Relaxed structures from a DFT study of interstitial Na at the coherent twin boundary on (111) in InAs (F-43m)

They can include metastable forms and reference structures, such as a clean host or a free molecule. Learned potentials proposed many of the starting structures, and made any amorphous part.

A guest at one site (As120In120Na, charge +1), relaxed in r2SCAN:
241
Lattice="12.9594 -7.4821 0 0 14.9643 0 0 0 35.287" pbc="T T T"
As 10.809 -3.752 2.632
As 0.001 0.004 2.632
As 4.327 0.004 2.632
As 8.628 0.004 2.616
As 2.164 3.736 2.632
As 6.478 3.73 2.632
As 10.804 3.736 2.627
As 0.013 7.476 2.632
As 4.315 7.476 2.632
As 8.659 7.486 2.616
As 2.164 11.201 2.615
As 6.484 11.218 2.627
In 8.643 -4.988 3.504
In 6.481 -1.255 3.504
In 10.793 -1.245 3.453
In 0.012 2.494 3.525
In 4.316 2.494 3.525
In 8.645 2.494 3.504
In 2.165 6.221 3.525
In 6.495 6.237 3.453
In 10.808 6.227 3.504
In 0 9.97 3.505
In 4.329 9.971 3.504
In 2.164 13.7 3.453
As 10.702 -1.193 6.105
As 6.586 6.289 6.105
As 2.164 13.595 6.104
As 8.661 -4.983 6.154
As 6.467 -1.242 6.153
As 0.032 2.505 6.188
As 4.296 2.505 6.187
As 8.627 2.499 6.153
As 2.164 6.199 6.187
As 10.821 6.24 6.153
As 0.004 9.952 6.154
As 4.324 9.951 6.153
In 12.809 -2.409 6.985
In 2.165 1.063 6.985
In 4.479 5.073 6.986
In 10.818 -6.231 7.05
In 8.607 -2.501 7.055
In 6.47 1.251 7.05
In 10.788 1.276 7.055
In 8.682 4.981 7.055
In 12.943 4.952 7.055
In 2.165 8.709 7.051
In 6.501 8.758 7.055
In 4.346 12.434 7.055
Na 2.164 3.736 8.331
As 4.33 -2.501 9.705
As 8.639 -2.503 9.705
As 12.935 -2.482 9.7
As 2.164 1.208 9.7
As 6.5 1.233 9.703
As 10.805 1.248 9.705
As 4.353 5 9.7
As 8.648 4.979 9.705
As 12.957 4.982 9.705
As 2.164 8.743 9.703
As 6.482 8.73 9.705
As 10.787 8.715 9.703
In 12.927 -5.014 10.614
In 6.485 -1.256 10.601
In 10.769 -1.232 10.612
In 4.36 2.468 10.614
In 8.647 2.489 10.601
In 10.802 6.227 10.601
In 2.164 6.272 10.614
In 6.518 6.25 10.612
In 0.001 9.974 10.601
In 4.326 9.974 10.601
In 8.64 9.971 10.601
In 2.164 13.672 10.612
As 6.485 -1.253 13.238
As 10.803 -1.252 13.244
As 0.003 2.489 13.243
As 4.324 2.489 13.243
As 8.646 2.488 13.238
As 2.164 6.231 13.244
As 6.484 6.231 13.244
As 10.801 6.229 13.238
As 0.003 9.974 13.238
As 4.324 9.974 13.238
As 8.641 9.971 13.238
As 2.164 13.712 13.244
In 10.797 -3.747 14.124
In 4.328 -0.009 14.125
In 8.641 -0.004 14.127
In 2.163 3.736 14.123
In 6.489 3.735 14.124
In 10.803 3.736 14.126
In 0.002 7.483 14.125
In 4.325 7.483 14.124
In 8.645 7.479 14.127
In 2.164 11.216 14.127
In 6.483 11.218 14.126
In -0.001 14.955 14.124
As 10.803 -3.746 16.762
As 4.323 -0.004 16.763
As 8.643 -0.005 16.764
As 2.163 3.736 16.761
As 6.483 3.736 16.762
As 10.803 3.736 16.764
As 0.004 7.478 16.763
As 4.323 7.478 16.763
As 8.643 7.477 16.764
As 2.163 11.219 16.764
As 6.483 11.219 16.764
As 0.003 14.96 16.763
In 8.643 -2.499 17.646
In 2.163 1.242 17.645
In 6.483 1.242 17.646
In 10.803 1.243 17.646
In 0.003 4.983 17.645
In 4.323 4.983 17.645
In 8.643 4.983 17.646
In 2.163 8.725 17.646
In 6.482 8.725 17.646
In 10.802 8.724 17.646
In 0.003 12.465 17.646
In 4.323 12.466 17.646
As 8.643 -2.499 20.286
As 2.163 1.243 20.285
As 6.483 1.242 20.286
As 10.803 1.242 20.287
As 0.003 4.983 20.285
As 4.322 4.983 20.285
As 8.642 4.983 20.286
As 2.163 8.725 20.286
As 6.482 8.724 20.287
As 10.802 8.725 20.286
As 0.003 12.466 20.286
As 4.323 12.466 20.287
In 6.482 -1.252 21.166
In 10.802 -1.252 21.166
In 0.002 2.489 21.166
In 4.322 2.489 21.166
In 8.642 2.489 21.167
In 2.162 6.23 21.166
In 6.482 6.23 21.166
In 10.802 6.23 21.166
In 0.003 9.972 21.167
In 4.322 9.972 21.167
In 8.642 9.971 21.167
In 2.162 13.713 21.166
As 6.482 -1.251 23.808
As 10.802 -1.252 23.808
As 0.002 2.489 23.807
As 4.322 2.489 23.807
As 8.642 2.489 23.808
As 2.162 6.231 23.807
As 6.482 6.23 23.808
As 10.802 6.231 23.808
As 0.003 9.972 23.808
As 4.322 9.972 23.808
As 8.642 9.971 23.808
As 2.162 13.713 23.808
In 10.801 -3.746 24.692
In 4.322 -0.005 24.692
In 8.642 -0.005 24.692
In 2.162 3.736 24.689
In 6.482 3.736 24.692
In 10.801 3.736 24.691
In 0.002 7.477 24.692
In 4.322 7.478 24.692
In 8.641 7.477 24.692
In 2.162 11.219 24.692
In 6.482 11.218 24.691
In 0.002 14.959 24.692
As 10.802 -3.746 27.345
As 4.323 -0.005 27.345
As 8.643 -0.004 27.345
As 2.163 3.737 27.342
As 6.483 3.737 27.345
As 10.802 3.737 27.344
As 0.003 7.478 27.345
As 4.323 7.478 27.345
As 8.642 7.478 27.345
As 2.163 11.219 27.345
As 6.482 11.219 27.344
As 0.002 14.96 27.345
In 6.483 -1.252 28.221
In 10.803 -1.251 28.221
In 0.004 2.49 28.219
In 4.322 2.49 28.219
In 8.644 2.49 28.221
In 2.163 6.23 28.219
In 6.483 6.231 28.221
In 10.802 6.23 28.221
In 0.003 9.973 28.221
In 4.323 9.973 28.221
In 8.642 9.972 28.221
In 2.163 13.713 28.221
As 6.484 -1.253 30.867
As 10.803 -1.252 30.868
As 0.004 2.491 30.865
As 4.321 2.491 30.865
As 8.644 2.489 30.867
As 2.163 6.229 30.864
As 6.482 6.231 30.868
As 10.801 6.23 30.867
As 0.003 9.973 30.867
As 4.323 9.973 30.867
As 8.641 9.971 30.867
As 2.163 13.713 30.867
In 10.804 -6.239 31.735
In 4.323 -2.497 31.743
In 8.644 -2.499 31.743
In 2.163 1.243 31.742
In 6.482 1.244 31.735
In 10.804 1.242 31.743
In 0.003 4.984 31.742
In 4.323 4.984 31.742
In 8.642 4.983 31.743
In 2.163 8.723 31.735
In 6.481 8.724 31.743
In 0.003 12.468 31.743
As 10.806 -6.238 34.383
As 4.323 -2.496 34.393
As 8.645 -2.5 34.393
As 2.163 1.244 34.391
As 6.48 1.244 34.382
As 10.805 1.241 34.393
As 0.004 4.983 34.391
As 4.322 4.983 34.391
As 8.641 4.982 34.393
As 2.163 8.721 34.382
As 6.481 8.723 34.393
As 0.003 12.469 34.393
In 10.807 -3.748 35.266
In 0.003 0 35.266
In 4.325 0 35.266
In 8.639 -0.001 35.254
In 2.164 3.737 35.266
In 6.48 3.734 35.266
In 10.803 3.737 35.263
In 0.008 7.477 35.266
In 4.319 7.476 35.266
In 8.648 7.481 35.254
In 2.164 11.213 35.254
In 6.484 11.219 35.263

A guest at one site (As120In120Na, charge +1), relaxed in r2SCAN:
241
Lattice="12.9594 -7.4821 0 0 14.9643 0 0 0 35.287" pbc="T T T"
As 6.483 -3.727 2.633
As 10.784 -3.726 2.616
As 0.006 -0.001 2.632
As 4.32 0.006 2.633
As 8.634 -0.001 2.632
As 2.169 3.745 2.632
As 6.471 3.745 2.632
As 10.815 3.756 2.616
As 0.001 7.488 2.627
As 4.32 7.47 2.616
As 8.64 7.488 2.627
As 2.157 11.237 2.633
In 8.637 -4.985 3.505
In 12.949 -4.976 3.454
In 2.169 -1.236 3.525
In 6.473 -1.236 3.525
In 10.801 -1.237 3.505
In 4.321 2.491 3.526
In 8.651 2.506 3.454
In 2.156 6.24 3.505
In 6.485 6.24 3.505
In 10.799 6.246 3.505
In 0.004 9.979 3.505
In 4.321 9.97 3.454
As 12.858 -4.921 6.105
As 8.742 2.561 6.105
As 4.32 9.867 6.105
As 8.623 -4.97 6.154
As 2.188 -1.223 6.188
As 6.453 -1.223 6.188
As 10.783 -1.229 6.154
As 4.32 2.471 6.188
As 2.161 6.224 6.154
As 6.48 6.223 6.154
As 10.818 6.254 6.154
As 0.018 9.994 6.154
In 2.006 1.345 6.986
In 6.635 1.345 6.986
In 4.321 12.3 6.985
In 8.627 -2.478 7.051
In 12.944 -2.451 7.055
In 10.838 1.253 7.055
In 4.321 4.981 7.051
In 8.657 5.031 7.055
In 2.14 8.707 7.055
In 6.502 8.707 7.055
In 10.763 8.735 7.055
In 0.015 12.487 7.051
Na 4.32 0.008 8.331
As 10.796 -6.232 9.705
As 8.656 -2.496 9.703
As 2.131 1.272 9.7
As 6.509 1.272 9.7
As 10.804 1.25 9.705
As 0.002 5.002 9.705
As 4.32 5.015 9.703
As 8.638 5.002 9.705
As 12.944 4.986 9.703
As 2.155 8.736 9.705
As 6.486 8.735 9.705
As 4.32 12.445 9.7
In 8.641 -4.984 10.602
In 12.924 -4.96 10.612
In 6.516 -1.26 10.615
In 10.803 -1.239 10.601
In 4.32 2.544 10.615
In 8.675 2.522 10.612
In 12.958 2.498 10.602
In 2.158 6.246 10.602
In 6.482 6.246 10.602
In 10.796 6.243 10.601
In 4.32 9.945 10.611
In 2.123 13.704 10.614
As 8.642 -4.984 13.238
As 2.159 -1.241 13.244
As 6.481 -1.241 13.244
As 10.802 -1.242 13.238
As 0 2.501 13.244
As 4.32 2.501 13.244
As 8.64 2.501 13.244
As 12.958 2.498 13.238
As 2.16 6.244 13.238
As 6.48 6.244 13.238
As 10.798 6.24 13.238
As 4.32 9.982 13.244
In 12.953 -7.477 14.125
In 6.484 -3.74 14.125
In 10.797 -3.734 14.127
In 4.32 0.006 14.124
In 8.645 0.005 14.125
In 10.802 3.748 14.127
In 2.158 3.753 14.125
In 6.481 3.753 14.125
In 0 7.488 14.127
In 4.32 7.486 14.127
In 8.64 7.488 14.126
In 2.155 11.225 14.125
As 6.48 -3.735 16.763
As 10.8 -3.736 16.765
As 0 0.005 16.763
As 4.32 0.005 16.761
As 8.639 0.005 16.763
As 2.16 3.747 16.763
As 6.479 3.747 16.763
As 10.799 3.746 16.765
As 0 7.487 16.764
As 4.32 7.488 16.764
As 8.64 7.487 16.764
As 2.159 11.229 16.763
In 10.799 -6.231 17.647
In 4.319 -2.489 17.645
In 8.639 -2.489 17.647
In 2.159 1.252 17.645
In 6.479 1.252 17.645
In 10.799 1.252 17.647
In 0 4.993 17.647
In 4.319 4.994 17.646
In 8.639 4.993 17.647
In 2.159 8.734 17.647
In 6.48 8.734 17.647
In -0.001 12.475 17.647
As 10.799 -6.231 20.287
As 4.319 -2.489 20.285
As 8.639 -2.489 20.287
As 2.16 1.251 20.286
As 6.479 1.251 20.286
As 10.799 1.251 20.287
As 0 4.992 20.287
As 4.319 4.993 20.286
As 8.639 4.992 20.287
As 2.159 8.734 20.287
As 6.479 8.734 20.287
As -0.001 12.475 20.286
In 8.639 -4.984 21.167
In 2.159 -1.243 21.166
In 6.479 -1.243 21.166
In 10.799 -1.243 21.167
In -0.001 2.498 21.167
In 4.319 2.499 21.166
In 8.638 2.498 21.167
In 2.159 6.24 21.167
In 6.479 6.24 21.167
In 10.798 6.239 21.167
In -0.001 9.981 21.167
In 4.319 9.981 21.167
As 8.639 -4.984 23.808
As 2.159 -1.243 23.808
As 6.479 -1.243 23.808
As 10.799 -1.243 23.808
As -0.001 2.498 23.808
As 4.319 2.499 23.807
As 8.639 2.498 23.808
As 2.159 6.239 23.808
As 6.479 6.239 23.808
As 10.799 6.239 23.808
As -0.001 9.98 23.808
As 4.319 9.98 23.808
In 12.958 -7.479 24.692
In 6.479 -3.737 24.692
In 10.799 -3.738 24.692
In 4.319 0.004 24.69
In 8.639 0.004 24.692
In 2.159 3.745 24.692
In 6.479 3.745 24.692
In 10.798 3.745 24.692
In -0.001 7.486 24.691
In 4.319 7.486 24.692
In 8.638 7.486 24.691
In 2.159 11.227 24.692
As 6.48 -3.737 27.346
As 10.799 -3.737 27.346
As -0.001 0.004 27.346
As 4.319 0.004 27.342
As 8.64 0.004 27.346
As 2.159 3.746 27.346
As 6.479 3.746 27.346
As 10.799 3.745 27.346
As 0 7.486 27.344
As 4.319 7.487 27.346
As 8.639 7.486 27.344
As 2.159 11.227 27.345
In 8.64 -4.984 28.221
In 2.161 -1.242 28.219
In 6.479 -1.242 28.219
In 10.8 -1.243 28.222
In 0 2.498 28.222
In 4.32 2.498 28.22
In 8.639 2.498 28.222
In 2.16 6.24 28.222
In 6.48 6.24 28.222
In 10.799 6.239 28.221
In 0 9.98 28.221
In 4.32 9.981 28.222
As 8.641 -4.985 30.867
As 2.161 -1.242 30.865
As 6.478 -1.242 30.865
As 10.801 -1.243 30.867
As 0 2.498 30.868
As 4.32 2.497 30.865
As 8.639 2.498 30.868
As 12.958 2.497 30.867
As 2.159 6.241 30.867
As 6.48 6.241 30.867
As 10.798 6.239 30.867
As 4.32 9.981 30.868
In 10.801 -6.232 31.743
In 4.32 -2.489 31.742
In 8.639 -2.489 31.735
In 2.16 1.252 31.742
In 6.48 1.252 31.742
In 10.799 1.25 31.743
In 0.002 4.992 31.744
In 4.32 4.991 31.735
In 8.638 4.992 31.744
In 2.16 8.736 31.744
In 6.48 8.736 31.744
In 0.002 12.476 31.735
As 10.802 -6.231 34.393
As 4.32 -2.488 34.392
As 8.637 -2.487 34.383
As 2.161 1.252 34.392
As 6.479 1.252 34.392
As 10.798 1.251 34.393
As 0.003 4.992 34.393
As 4.32 4.99 34.383
As 8.637 4.992 34.393
As 2.16 8.737 34.393
As 6.48 8.737 34.393
As 0.003 12.477 34.383
In 6.481 -3.731 35.266
In 10.795 -3.733 35.254
In 0.004 0.003 35.266
In 4.32 0.005 35.266
In 8.637 0.003 35.266
In 2.165 3.745 35.266
In 6.476 3.745 35.266
In 10.805 3.749 35.255
In 0.001 7.487 35.263
In 4.32 7.482 35.255
In 8.64 7.487 35.263
In 2.16 11.233 35.266

A guest at one site (As120In120Na, charge +1), relaxed in r2SCAN:
241
Lattice="12.9594 -7.4821 0 0 14.9643 0 0 0 35.287" pbc="T T T"
Na 2.161 1.248 1.752
As 10.774 -3.725 2.633
As 8.65 0.006 2.632
As 12.951 0.006 2.632
As 10.8 3.731 2.632
As 6.507 3.757 2.633
As 4.33 7.488 2.632
As 8.631 7.488 2.632
As 2.161 11.193 2.633
As 6.481 11.213 2.632
As 4.376 -0.032 2.659
As 2.161 3.806 2.66
As 12.905 7.451 2.659
In 10.801 -1.237 3.535
In 8.648 2.491 3.535
In 12.953 2.491 3.535
In 6.481 6.244 3.535
In 4.328 9.973 3.535
In 8.633 9.973 3.535
In 12.896 -4.95 3.579
In 6.545 -1.283 3.555
In 4.385 2.531 3.579
In 10.737 6.199 3.555
In 2.161 6.309 3.554
In 2.161 13.644 3.579
As 8.638 -4.986 6.173
As 12.954 -4.983 6.2
As 6.484 -1.248 6.185
As 10.798 -1.244 6.173
As 4.327 2.499 6.201
As 8.644 2.496 6.173
As 2.161 6.24 6.185
As 6.483 6.238 6.173
As 10.797 6.234 6.185
As 0 9.974 6.173
As 4.321 9.974 6.173
As 2.161 13.711 6.201
In 8.646 -2.496 7.073
In 12.955 -2.481 7.074
In 2.161 1.248 7.069
In 6.494 1.247 7.074
In 10.801 1.248 7.068
In 4.327 5.001 7.074
In 8.636 4.987 7.073
In 12.953 4.978 7.074
In 2.161 8.735 7.073
In 6.481 8.73 7.068
In 10.788 8.729 7.075
In 4.329 12.46 7.074
As 4.323 -2.494 9.719
As 8.642 -2.495 9.718
As 2.16 1.248 9.714
As 6.482 1.246 9.719
As 10.8 1.248 9.715
As 0.001 4.991 9.719
As 4.32 4.991 9.719
As 8.638 4.987 9.718
As 12.958 4.988 9.719
As 2.16 8.732 9.718
As 6.48 8.73 9.715
As 10.798 8.728 9.719
In 8.638 -4.988 10.6
In 2.16 -1.248 10.596
In 6.483 -1.248 10.6
In 10.8 -1.245 10.6
In -0.001 2.495 10.597
In 4.321 2.495 10.596
In 8.641 2.494 10.6
In 2.16 6.239 10.6
In 6.48 6.237 10.6
In 10.797 6.234 10.6
In -0.001 9.976 10.6
In 4.321 9.976 10.6
As 8.64 -4.988 13.238
As 2.161 -1.246 13.235
As 6.481 -1.247 13.238
As 10.8 -1.246 13.238
As 0.001 2.495 13.235
As 4.32 2.495 13.235
As 8.641 2.495 13.238
As 2.161 6.236 13.238
As 6.48 6.236 13.238
As 10.8 6.236 13.238
As 0 9.977 13.238
As 4.321 9.977 13.238
In 6.48 -3.741 14.118
In 10.8 -3.741 14.116
In 0 0.001 14.115
In 4.32 0.001 14.115
In 8.64 0.001 14.118
In 2.16 3.741 14.115
In 6.48 3.741 14.116
In 10.8 3.742 14.118
In 0 7.483 14.118
In 4.32 7.483 14.118
In 8.64 7.483 14.118
In 2.16 11.224 14.116
As 6.48 -3.74 16.759
As 10.8 -3.741 16.757
As 0 0.001 16.757
As 4.32 0.001 16.757
As 8.64 0.001 16.759
As 2.16 3.741 16.757
As 6.48 3.741 16.757
As 10.8 3.742 16.759
As 0 7.483 16.759
As 4.32 7.483 16.759
As 8.64 7.483 16.759
As 2.16 11.224 16.757
In 10.8 -6.235 17.635
In 4.319 -2.493 17.635
In 8.64 -2.494 17.636
In 2.16 1.247 17.635
In 6.479 1.247 17.635
In 10.799 1.247 17.636
In 0 4.988 17.635
In 4.32 4.988 17.635
In 8.639 4.988 17.636
In 2.16 8.73 17.635
In 6.48 8.729 17.636
In 0 12.471 17.635
As 10.8 -6.235 20.279
As 4.319 -2.494 20.279
As 8.639 -2.494 20.279
As 2.16 1.247 20.279
As 6.479 1.247 20.279
As 10.799 1.247 20.279
As 0 4.988 20.279
As 4.32 4.988 20.279
As 8.639 4.988 20.279
As 2.16 8.729 20.279
As 6.48 8.729 20.279
As 0 12.471 20.279
In 8.639 -4.988 21.154
In 2.159 -1.247 21.155
In 6.479 -1.247 21.154
In 10.799 -1.247 21.154
In 0 2.494 21.155
In 4.319 2.494 21.155
In 8.639 2.494 21.154
In 2.159 6.235 21.154
In 6.479 6.235 21.154
In 10.799 6.235 21.154
In -0.001 9.976 21.154
In 4.319 9.976 21.154
As 8.639 -4.988 23.798
As 2.159 -1.247 23.8
As 6.479 -1.247 23.798
As 10.799 -1.246 23.798
As -0.001 2.494 23.8
As 4.319 2.494 23.799
As 8.64 2.494 23.798
As 2.159 6.235 23.798
As 6.48 6.236 23.798
As 10.799 6.235 23.798
As -0.001 9.976 23.798
As 4.32 9.976 23.798
In 6.478 -3.741 24.677
In 10.798 -3.741 24.677
In -0.001 0 24.678
In 4.319 0 24.678
In 8.638 0 24.678
In 2.159 3.741 24.678
In 6.48 3.742 24.677
In 10.799 3.741 24.677
In -0.001 7.482 24.678
In 4.319 7.482 24.678
In 8.639 7.482 24.678
In 2.159 11.222 24.677
As 6.478 -3.74 27.334
As 10.796 -3.739 27.333
As 0 0 27.336
As 4.32 0 27.336
As 8.639 0.002 27.334
As 2.16 3.742 27.336
As 6.483 3.744 27.333
As 10.801 3.742 27.334
As -0.001 7.481 27.334
As 4.32 7.481 27.334
As 8.64 7.484 27.334
As 2.16 11.22 27.333
In 8.638 -4.987 28.206
In 12.956 -4.985 28.201
In 6.481 -1.247 28.207
In 10.798 -1.245 28.206
In 4.324 2.497 28.201
In 8.642 2.496 28.206
In 2.16 6.237 28.207
In 6.482 6.237 28.206
In 10.799 6.235 28.207
In 0 9.975 28.206
In 4.321 9.975 28.206
In 2.16 13.714 28.201
As 8.635 -4.985 30.855
As 12.947 -4.981 30.852
As 6.483 -1.248 30.857
As 10.795 -1.244 30.855
As 4.332 2.501 30.852
As 8.644 2.497 30.855
As 2.16 6.239 30.856
As 6.484 6.238 30.855
As 10.796 6.234 30.857
As -0.001 9.972 30.855
As 4.32 9.972 30.855
As 2.16 13.704 30.852
In 8.642 -2.495 31.735
In 12.957 -2.485 31.724
In 2.16 1.248 31.659
In 6.489 1.246 31.723
In 10.8 1.248 31.735
In 4.322 4.998 31.723
In 8.638 4.988 31.735
In 12.953 4.982 31.723
In 2.16 8.733 31.735
In 6.48 8.73 31.735
In 10.791 8.728 31.723
In 4.326 12.465 31.723
As 2.16 1.248 34.324
As 8.643 -2.495 34.386
As 12.938 -2.473 34.375
As 10.8 1.248 34.385
As 6.509 1.256 34.375
As 4.342 5.009 34.375
As 8.637 4.987 34.386
As 12.953 4.96 34.375
As 2.16 8.733 34.386
As 6.48 8.73 34.385
As 10.771 8.739 34.375
As 4.327 12.442 34.375
In 4.387 -0.038 35.221
In 2.16 3.819 35.221
In 12.894 7.445 35.221
In 6.494 -3.748 35.272
In 10.798 -3.739 35.274
In 8.653 -0.007 35.272
In 6.482 3.743 35.274
In 10.787 3.735 35.272
In 0.001 7.498 35.272
In 4.32 7.499 35.272
In 8.627 7.475 35.272
In 2.16 11.222 35.274

A guest at one site (As120In120Na, charge +1), relaxed in r2SCAN:
241
Lattice="12.9594 -7.4821 0 0 14.9643 0 0 0 35.287" pbc="T T T"
As 12.958 -7.481 2.633
As 6.479 -3.74 2.636
As 10.799 -3.74 2.636
As 4.319 0.001 2.635
As 8.639 0.001 2.633
As 2.159 3.742 2.635
As 6.479 3.742 2.635
As 10.799 3.742 2.637
As -0.001 7.483 2.636
As 4.319 7.484 2.634
As 8.639 7.483 2.636
As 2.159 11.224 2.636
In 8.639 -4.987 3.512
In 2.159 -1.245 3.51
In 6.48 -1.245 3.509
In 10.799 -1.246 3.512
In 0 2.494 3.509
In 4.319 2.495 3.51
In 8.639 2.494 3.51
In 2.16 6.237 3.51
In 6.478 6.237 3.51
In 10.799 6.237 3.512
In 0 9.977 3.512
In 4.319 9.977 3.512
As 8.64 -4.987 6.158
As 2.159 -1.245 6.155
As 6.482 -1.245 6.154
As 10.799 -1.246 6.157
As 0 2.493 6.154
As 4.32 2.495 6.156
As 8.64 2.494 6.155
As 2.162 6.237 6.155
As 6.479 6.237 6.155
As 10.8 6.237 6.158
As 0 9.977 6.157
As 4.32 9.977 6.157
In 10.801 -6.233 7.037
In 4.321 -2.491 7.029
In 8.64 -2.493 7.037
In 2.161 1.249 7.035
In 6.48 1.248 7.035
In 10.8 1.249 7.037
In 0.003 4.988 7.029
In 4.321 4.989 7.035
In 8.639 4.988 7.03
In 2.16 8.73 7.037
In 6.481 8.73 7.037
In 0.002 12.471 7.037
As 10.802 -6.234 9.695
As 4.321 -2.489 9.686
As 8.64 -2.493 9.695
As 2.162 1.248 9.693
As 6.481 1.248 9.693
As 10.8 1.248 9.695
As 0.006 4.986 9.686
As 4.321 4.988 9.693
As 8.637 4.986 9.686
As 2.161 8.729 9.695
As 6.481 8.729 9.695
As 0.002 12.471 9.695
In 8.641 -4.988 10.566
In 10.807 -1.25 10.555
In 2.163 -1.246 10.565
In 6.478 -1.246 10.565
In 0.003 2.496 10.566
In 4.321 2.494 10.565
In 8.639 2.496 10.565
In 2.161 6.233 10.566
In 6.481 6.233 10.566
In 10.795 6.232 10.556
In 0.001 9.977 10.566
In 4.321 9.984 10.556
As 8.642 -4.988 13.216
As 10.82 -1.257 13.203
As 2.168 -1.247 13.217
As 6.476 -1.246 13.217
As 0.006 2.5 13.217
As 4.322 2.494 13.216
As 8.638 2.499 13.217
As 2.159 6.23 13.217
As 6.485 6.23 13.217
As 10.784 6.225 13.203
As 0.002 9.976 13.216
As 4.322 9.997 13.203
In 8.655 -0.008 14.037
In 4.322 7.497 14.037
In 12.948 7.475 14.037
In 6.487 -3.74 14.094
In 10.8 -3.746 14.094
In 4.322 0.007 14.102
In 2.168 3.738 14.103
In 6.476 3.738 14.103
In 10.803 3.736 14.095
In 0.006 7.486 14.094
In 8.637 7.486 14.095
In 2.156 11.225 14.094
As 10.821 -3.754 16.744
As 6.484 -3.718 16.744
As 8.77 -0.073 16.69
As 10.783 3.728 16.745
As 12.835 7.409 16.69
As 0.024 7.471 16.744
As 8.622 7.47 16.745
As 4.323 7.629 16.691
As 2.161 11.246 16.744
As 4.323 0.02 16.762
As 2.182 3.73 16.762
As 6.463 3.73 16.762
In 4.322 -2.483 17.644
In 1.976 1.138 17.558
In 6.67 1.138 17.558
In 0.013 4.981 17.644
In 8.631 4.98 17.644
In 4.322 5.205 17.559
In 8.662 -2.538 17.651
In 10.851 1.251 17.651
In 12.942 4.944 17.651
In 10.754 8.734 17.651
In 2.134 8.768 17.651
In 6.511 8.768 17.651
Na 4.323 2.494 18.521
As 10.803 -6.236 20.289
As 4.323 -2.495 20.285
As 8.642 -2.494 20.289
As 10.8 1.246 20.289
As 2.177 1.255 20.268
As 6.467 1.255 20.268
As 0.002 4.988 20.285
As 4.322 4.969 20.268
As 8.643 4.988 20.285
As 2.163 8.728 20.289
As 6.48 8.728 20.289
As 0.003 12.471 20.289
In 8.642 -4.989 21.178
In 2.166 -1.246 21.167
In 6.479 -1.246 21.166
In 10.802 -1.248 21.174
In 0.005 2.496 21.167
In 8.638 2.496 21.167
In 2.163 6.23 21.166
In 6.482 6.23 21.166
In 10.801 6.234 21.174
In 0.002 9.975 21.177
In 4.322 9.977 21.175
In 4.321 2.492 21.397
As 8.641 -4.989 23.814
As 12.958 -4.994 23.808
As 6.486 -1.248 23.807
As 10.801 -1.248 23.813
As 8.644 2.489 23.808
As 2.164 6.239 23.807
As 6.479 6.239 23.807
As 10.8 6.234 23.813
As 0.001 9.975 23.814
As 4.321 9.975 23.813
As 2.156 13.716 23.807
As 4.321 2.493 23.969
In 6.481 -3.743 24.702
In 10.8 -3.742 24.702
In 4.321 -0.05 24.736
In 8.642 -0.002 24.709
In 10.802 3.74 24.702
In 2.118 3.765 24.735
In 6.524 3.765 24.736
In 0 7.482 24.702
In 4.321 7.483 24.71
In 8.641 7.482 24.702
In 12.958 7.48 24.71
In 2.16 11.221 24.702
As 6.48 -3.741 27.351
As 10.799 -3.742 27.351
As 0 0 27.357
As 4.32 -0.01 27.376
As 8.64 0 27.357
As 2.152 3.746 27.376
As 6.488 3.746 27.376
As 10.8 3.741 27.351
As 0 7.482 27.351
As 4.32 7.482 27.357
As 8.639 7.482 27.351
As 2.16 11.223 27.351
In 8.64 -4.988 28.233
In 12.952 -4.99 28.246
In 6.486 -1.252 28.246
In 10.801 -1.248 28.235
In 4.32 2.494 28.237
In 8.648 2.492 28.246
In 2.158 6.243 28.246
In 6.482 6.243 28.246
In 10.798 6.234 28.235
In 0 9.976 28.233
In 4.32 9.978 28.235
In 2.154 13.712 28.246
As 8.638 -4.988 30.874
As 12.956 -4.989 30.883
As 6.481 -1.248 30.883
As 10.799 -1.247 30.875
As 4.319 2.494 30.877
As 8.641 2.493 30.883
As 2.158 6.238 30.883
As 6.479 6.238 30.884
As 10.797 6.235 30.875
As -0.001 9.976 30.874
As 4.319 9.977 30.875
As 2.156 13.716 30.883
In 4.319 -2.494 31.758
In 8.642 -2.496 31.759
In 12.958 -2.493 31.759
In 2.159 1.247 31.758
In 6.479 1.247 31.758
In 10.802 1.246 31.759
In 4.319 4.989 31.758
In 8.639 4.989 31.759
In 12.955 4.987 31.759
In 2.159 8.733 31.759
In 6.479 8.733 31.759
In 10.795 8.728 31.759
As 10.797 -6.235 34.401
As 4.319 -2.493 34.401
As 8.639 -2.494 34.401
As 12.958 -2.493 34.401
As 2.159 1.248 34.4
As 6.478 1.248 34.4
As 10.8 1.247 34.401
As 4.319 4.989 34.4
As 8.638 4.989 34.401
As 12.957 4.988 34.401
As 2.158 8.731 34.401
As 6.479 8.731 34.401
In 12.958 -7.482 35.276
In 6.479 -3.739 35.279
In 10.799 -3.741 35.279
In 4.319 0.001 35.278
In 8.64 0.001 35.276
In 2.159 3.742 35.278
In 6.479 3.742 35.278
In 10.798 3.742 35.279
In 0 7.483 35.279
In 4.319 7.484 35.276
In 8.638 7.483 35.279
In 2.159 11.225 35.279
